Computed properties of BaMn2Sb2O (P4/mmm)

This crystal was built from BaMn2As2O (P4/mmm; itself a constructed crystal) by replacing As by Sb.

The geometry is from PBEsol (our DFT code, 420 eV cutoff) under symmetry constraints. Single-point runs followed with AM05+U+SOC (VASP; U = 3.9 eV on Mn d).

Computing times, on virtual CPUs of a shared AMD EPYC server
Method | k-points | One run
PBEsol (our DFT code) | 7×7×2 | 45 s on 1 CPU
AM05+U+SOC (VASP) | 7×7×2 | not given
HSE06 (VASP) | 4×4×1 | not given
PBEsol+DMFT (w2dynamics) | 10×10×4 | not given
One run is the wall time to compute the 12-atom cell from scratch, at fixed geometry with those k-points, plus any analysis of its bands, orbitals and charges, which differs between methods. DMFT's k-points and times are for primitive cells, which can have fewer atoms, and one run covers its bands and all the iterations of its loop.

The cell's proportions changed by 27% as it relaxed. A machine-learned potential finds that this structure, once disturbed, distorts and gains at least 41 meV per atom. The formation energy's elemental references include antiferromagnetic fcc Mn. The density of states is a broadened average over interpolated bands, and can be 20% or more from the value at the Fermi level itself. Bulk BaMn2Sb2O was computed with one antiparallel order, which can lower its symmetry. At its relaxed geometry under PBEsol, the parallel order ends about 60 meV per magnetic atom higher, and no other order was tried.

The crystal is tetragonal, P4/mmm (No. 123), with a = 3.964 Å, c = 8.109 Å. Its sites are O 1b (0, 0, 1/2); Mn 2e (0, 1/2, 1/2); Sb 2h (1/2, 1/2, 0.262); Ba 1a (0, 0, 0).

Property | PBEsol | AM05+U+SOC
Formation energy (eV/atom) | −0.737 | n/a
Volume per atom (Å³) | 21.23 | n/a
Bulk modulus (GPa) | 62 | n/a
Density of states within 0.4 eV of E_F (states/eV per atom) | 0.61 | 0.47
Shear modulus (GPa) | 30 | n/a
Debye temperature from elasticity (K) | 256 | n/a

It has no band gap in PBEsol, and the states at the Fermi level are mainly Mn d and Sb p. r2SCAN in our DFT code has no result, as it relaxes the parent to another structure. MS1 in the program VASP has no result, as it relaxes the parent to another structure. Dynamical mean-field theory (PBEsol+DMFT in w2dynamics; U = 6.8 eV and J = 0.76 eV on Mn d; a static U of 8 eV on O p and 2 eV on Sb p) describes the paramagnet at 600 K. Such results depend on U and J, and some true Mott insulators stay metals. The paramagnet is a bad metal, in which d electrons of Mn scatter too strongly to form quasiparticles, so it has no mass enhancement. It has unscreened d moments of up to 3.6 μB.

At 0 K, PBEsol finds no imaginary vibration at the zone centre.